Relaxed point defects in CaC3Ti6O6 (P-31m)

Each is one defect in a periodic cell, named by the atoms that it adds and removes. Nearby atoms may have rearranged, and its site needn't be the most stable one. Unless it was free, the lattice is the bulk crystal's, which may come from another functional.

One interstitial He atom (C9Ca3HeO18Ti18), relaxed in r2SCAN with the lattice free:
49
Lattice="7.7639 4.4825 0 -15.5278 0 0 -25.8796 0 8.1142" pbc="T T T"
C -10.37 0.006 0.008
C -5.193 0.003 0.008
C -0.02 0.003 0.008
C -7.783 1.499 0.008
C -2.606 1.497 0.008
C 2.571 1.499 0.008
C -5.194 2.993 0.007
C -0.018 2.993 0.01
C 5.158 2.993 0.008
Ti -18.985 0.004 1.257
Ti -13.81 0.004 1.256
Ti -8.636 0.005 1.256
Ti -16.414 1.506 1.256
Ti -11.238 1.509 1.257
Ti -6.062 1.508 1.256
Ti -13.824 2.984 1.256
Ti -8.651 2.983 1.257
Ti -3.475 2.983 1.256
O -22.391 0.012 2.335
O -17.22 0.004 2.345
O -12.047 0.005 2.344
O -14.705 1.446 2.335
O -19.883 1.456 2.344
O -9.533 1.454 2.345
O -17.306 3.038 2.335
O -12.121 3.037 2.345
O -6.944 3.035 2.344
Ca -25.911 0.012 4.065
Ca -20.709 0.012 4.065
He -15.546 2.993 4.065
Ca -7.782 4.472 4.065
O -29.399 0.004 5.785
O -24.229 0.012 5.796
O -19.046 0.005 5.787
O -16.387 1.446 5.796
O -26.737 1.456 5.787
O -21.559 1.454 5.785
O -24.148 3.035 5.787
O -18.971 3.037 5.785
O -13.786 3.038 5.796
Ti -32.81 0.004 6.874
Ti -27.635 0.004 6.873
Ti -22.457 0.005 6.875
Ti -30.206 1.506 6.875
Ti -25.03 1.508 6.874
Ti -19.854 1.508 6.873
Ti -27.617 2.983 6.874
Ti -22.441 2.983 6.873
Ti -17.268 2.984 6.875
